Relaxed point defects in Zr2TiCr2O12 (Pbcn)

Each is one defect in a periodic cell, named by the atoms that it adds and removes. Nearby atoms may have rearranged, and its site needn't be the most stable one. Unless it was free, the lattice is the bulk crystal's, which may come from another functional.

One interstitial Cu atom (Cr8CuO48Ti4Zr8, net moment 1 μB), relaxed in r2SCAN with the lattice free:
69
Lattice="0.0417 9.4188 -0.0157 0.0734 9.403 9.5167 12.9946 18.8948 0.0124" pbc="T T T"
O 3.638 12.261 0.118
Zr 8.114 21.133 0.323
Zr 11.449 25.83 0.405
O 4.483 14.738 0.687
O 1.912 10.026 0.783
O 6.206 12.695 0.781
O 0.346 7.826 0.879
Cr 1.864 8.421 1.043
O 0.804 3.36 1.144
Cr 4.659 13.161 1.062
O 7.592 19.5 1.275
O 5.379 17.263 1.462
O 11.671 24.33 1.637
O 10.788 27.093 2.141
O 8.772 22.172 2.192
Ti 6.476 18.533 2.312
Ti 12.929 23.26 2.378
O 2.446 8.075 2.559
O 4.302 12.96 2.638
Cu 4.384 16.6 2.892
O 1.133 5.474 3.136
O 5.369 19.696 3.11
O 7.427 17.61 3.523
O 12.152 22.158 3.58
Cr 8.404 22.572 3.731
Cr 11.16 27.319 3.712
O 8.516 24.183 3.924
O 12.721 26.86 3.971
O 6.879 22.075 4.062
O 10.998 28.894 4.081
Zr 1.552 6.934 4.362
Zr 4.931 11.717 4.436
O 3.68 15.96 4.498
O 10.152 26.433 4.666
O 2.906 11.245 4.806
O 9.445 21.832 4.782
Zr 8.076 26.047 5.1
Zr 11.492 30.764 5.176
O 2.059 8.8 5.448
O 6.239 15.699 5.413
O 4.507 13.545 5.504
O 0.361 10.852 5.56
Cr 4.667 15.169 5.732
Cr 1.91 10.381 5.806
O 1.006 15.493 5.963
O 5.617 20.157 5.964
O 7.737 18.093 6.384
O 11.924 32.239 6.38
O 8.784 24.831 6.887
O 10.788 29.553 6.933
Ti 0.152 14.422 7.151
Ti 6.616 19.26 7.177
O 4.3 15.694 7.281
O 2.314 10.619 7.367
O 1.388 13.338 7.888
O 7.554 20.474 8.121
O 5.54 18.282 8.277
O 12.306 34.352 8.38
Cr 8.437 24.62 8.462
Cr 11.238 29.292 8.475
O 12.761 29.849 8.692
O 6.894 25.103 8.768
O 11.192 27.699 8.79
O 8.609 23.054 8.858
Zr 1.663 11.863 9.138
Zr 4.946 16.611 9.054
O 9.47 25.511 9.4
O 2.957 17.074 9.484
O 10.212 30.08 9.51
